Relaxed surfaces of Pd8Ga2P (C2/m)

Miller indices refer to the conventional cell with roughly a = 15.2 Å, b = 4.1 Å, c = 5.5 Å, beta = 106.7°. A slab's termination, or an adsorbate's site, needn't be the most stable one. Unless it was free, the lattice is the bulk crystal's, which may come from another functional.

A (201) slab (4 Ga, 2 P and 16 Pd atoms), relaxed in RPBE:
22
Lattice="4.1877 0 0 2.0939 10.7759 0 0 0 20.996" pbc="T T F"
Pd 4.188 0.316 7.258
Pd 4.187 8.989 7.516
Pd 4.187 6.069 7.601
Ga 2.093 7.542 8
Pd 2.094 2.832 8.088
P 4.188 3.995 8.718
Ga 2.094 0.369 8.851
Pd 2.094 5.28 9.305
Pd 2.094 9.559 9.585
Pd 4.188 1.745 9.662
Pd 4.188 7.564 9.995
Pd 4.188 4.462 11.001
Pd 4.187 10.281 11.334
Pd 2.094 2.467 11.411
Pd 2.094 6.746 11.691
Ga 4.188 0.881 12.145
P 4.188 8.031 12.278
Pd 2.093 9.194 12.908
Ga 2.094 4.484 12.996
Pd 4.189 5.957 13.395
Pd 4.188 3.037 13.48
Pd 2.094 0.934 13.738

A (201) slab with H added as an adsorbate (8 Ga, 1 H, 4 P and 32 Pd atoms), relaxed in RPBE with the first 22 atoms held:
45
Lattice="8.3755 0 0 2.0939 10.7759 0 0 0 20.996" pbc="T T F"
Pd 4.188 0.316 6.008
Pd 8.376 0.316 6.008
Pd 4.187 8.989 6.266
Pd 8.375 8.989 6.266
Pd 4.187 6.069 6.351
Pd 8.375 6.069 6.351
Ga 2.093 7.542 6.75
Ga 6.281 7.542 6.75
Pd 2.094 2.832 6.838
Pd 6.282 2.832 6.838
P 4.188 3.995 7.468
P 8.376 3.995 7.468
Ga 2.094 0.369 7.601
Ga 6.282 0.369 7.601
Pd 2.094 5.28 8.055
Pd 6.281 5.28 8.055
Pd 2.094 9.559 8.335
Pd 6.282 9.559 8.335
Pd 4.188 1.745 8.412
Pd 8.376 1.745 8.412
Pd 4.188 7.564 8.745
Pd 8.375 7.564 8.745
Pd 4.19 4.508 9.747
Pd 8.373 4.496 9.762
Pd 6.283 2.513 10.146
Pd 4.19 10.311 10.057
Pd 8.36 10.325 10.072
Pd 2.107 2.475 10.171
Pd 2.094 6.805 10.42
Pd 6.291 6.793 10.431
Ga 4.173 0.928 10.924
Ga 8.349 0.937 10.894
P 4.186 8.092 11.021
P 8.371 8.078 11.02
Pd 2.088 9.246 11.636
Pd 6.261 9.245 11.648
Ga 6.304 4.504 11.735
Ga 2.113 4.562 11.685
Pd 4.21 6.013 12.12
Pd 8.377 5.998 12.122
Pd 4.183 3.098 12.235
Pd 8.467 3.056 12.309
Pd 2.004 0.897 12.517
Pd 6.266 0.978 12.48
H 1.253 2.195 13.355

A (201) slab with H added as an adsorbate (8 Ga, 1 H, 4 P and 32 Pd atoms), relaxed in RPBE with the first 22 atoms held:
45
Lattice="8.3755 0 0 2.0939 10.7759 0 0 0 20.996" pbc="T T F"
Pd 4.188 0.316 6.008
Pd 8.376 0.316 6.008
Pd 4.187 8.989 6.266
Pd 8.375 8.989 6.266
Pd 4.187 6.069 6.351
Pd 8.375 6.069 6.351
Ga 2.093 7.542 6.75
Ga 6.281 7.542 6.75
Pd 2.094 2.832 6.838
Pd 6.282 2.832 6.838
P 4.188 3.995 7.468
P 8.376 3.995 7.468
Ga 2.094 0.369 7.601
Ga 6.282 0.369 7.601
Pd 2.094 5.28 8.055
Pd 6.281 5.28 8.055
Pd 2.094 9.559 8.335
Pd 6.282 9.559 8.335
Pd 4.188 1.745 8.412
Pd 8.376 1.745 8.412
Pd 4.188 7.564 8.745
Pd 8.375 7.564 8.745
Pd 4.186 4.378 9.773
Pd 8.375 4.403 9.759
Pd 4.143 10.248 10.109
Pd 8.414 10.244 10.106
Pd 2.051 2.353 10.261
Pd 6.322 2.355 10.261
Pd 2.088 6.769 10.429
Pd 6.287 6.764 10.426
Ga 4.186 0.837 10.727
Ga 8.372 0.836 11.017
P 4.192 8.026 11.039
P 8.367 8.016 11.039
Ga 2.1 4.484 11.667
Ga 6.275 4.482 11.675
Pd 2.09 9.167 11.718
Pd 6.278 9.169 11.709
Pd 4.189 5.937 12.098
Pd 8.375 5.936 12.127
Pd 4.185 3.046 12.311
Pd 8.375 3.033 12.262
Pd 5.768 0.725 12.649
Pd 2.616 0.722 12.655
H 4.186 1.417 13.359

A (201) slab with OH added as an adsorbate (8 Ga, 1 H, 1 O, 4 P and 32 Pd atoms), relaxed in RPBE with the first 22 atoms held:
46
Lattice="8.3755 0 0 2.0939 10.7759 0 0 0 20.996" pbc="T T F"
Pd 4.188 0.316 6.008
Pd 8.376 0.316 6.008
Pd 4.187 8.989 6.266
Pd 8.375 8.989 6.266
Pd 4.187 6.069 6.351
Pd 8.375 6.069 6.351
Ga 2.093 7.542 6.75
Ga 6.281 7.542 6.75
Pd 2.094 2.832 6.838
Pd 6.282 2.832 6.838
P 4.188 3.995 7.468
P 8.376 3.995 7.468
Ga 2.094 0.369 7.601
Ga 6.282 0.369 7.601
Pd 2.094 5.28 8.055
Pd 6.281 5.28 8.055
Pd 2.094 9.559 8.335
Pd 6.282 9.559 8.335
Pd 4.188 1.745 8.412
Pd 8.376 1.745 8.412
Pd 4.188 7.564 8.745
Pd 8.375 7.564 8.745
Pd 8.365 4.456 9.747
Pd 4.193 4.445 9.774
Pd 4.188 10.294 10.089
Pd 8.391 10.303 10.071
Pd 2.095 2.458 10.158
Pd 6.271 2.472 10.167
Pd 2.092 6.818 10.427
Pd 6.275 6.762 10.44
Ga 4.209 0.93 10.899
Ga 8.403 0.909 10.914
P 4.193 8.06 11.026
P 8.384 8.063 11.027
Ga 2.091 4.537 11.632
Pd 6.299 9.222 11.627
Ga 6.245 4.484 11.731
Pd 2.104 9.241 11.687
Pd 4.175 5.995 12.135
Pd 8.365 5.972 12.109
Pd 8.371 3.076 12.236
Pd 4.153 3.069 12.347
Pd 2.129 0.897 12.513
Pd 6.339 0.909 12.485
O 3.039 2.112 14.033
H 2.383 2.752 14.358

A (201) slab with OH added as an adsorbate (8 Ga, 1 H, 1 O, 4 P and 32 Pd atoms), relaxed in RPBE with the first 22 atoms held:
46
Lattice="8.3755 0 0 2.0939 10.7759 0 0 0 20.996" pbc="T T F"
Pd 4.188 0.316 6.008
Pd 8.376 0.316 6.008
Pd 4.187 8.989 6.266
Pd 8.375 8.989 6.266
Pd 4.187 6.069 6.351
Pd 8.375 6.069 6.351
Ga 2.093 7.542 6.75
Ga 6.281 7.542 6.75
Pd 2.094 2.832 6.838
Pd 6.282 2.832 6.838
P 4.188 3.995 7.468
P 8.376 3.995 7.468
Ga 2.094 0.369 7.601
Ga 6.282 0.369 7.601
Pd 2.094 5.28 8.055
Pd 6.281 5.28 8.055
Pd 2.094 9.559 8.335
Pd 6.282 9.559 8.335
Pd 4.188 1.745 8.412
Pd 8.376 1.745 8.412
Pd 4.188 7.564 8.745
Pd 8.375 7.564 8.745
Pd 8.384 4.515 9.745
Pd 4.187 4.553 9.75
Pd 6.288 2.479 10.125
Pd 4.2 10.317 10.075
Pd 8.382 10.287 10.07
Pd 2.099 2.581 10.227
Pd 6.261 6.764 10.416
Pd 2.119 6.662 10.492
Ga 4.194 0.876 10.88
Ga 8.396 0.894 10.883
P 4.204 8.041 11.007
P 8.407 8.031 11.018
Pd 2.115 9.182 11.599
Pd 6.296 9.2 11.646
Ga 6.277 4.511 11.663
Ga 2.074 4.505 12.046
Pd 4.241 3.021 12.152
Pd 8.334 3.051 12.218
Pd 8.307 5.991 12.157
Pd 4.299 6.074 12.263
Pd 6.314 0.939 12.464
Pd 2.102 0.992 12.485
O 2.748 5.25 13.768
H 3.102 4.557 14.354
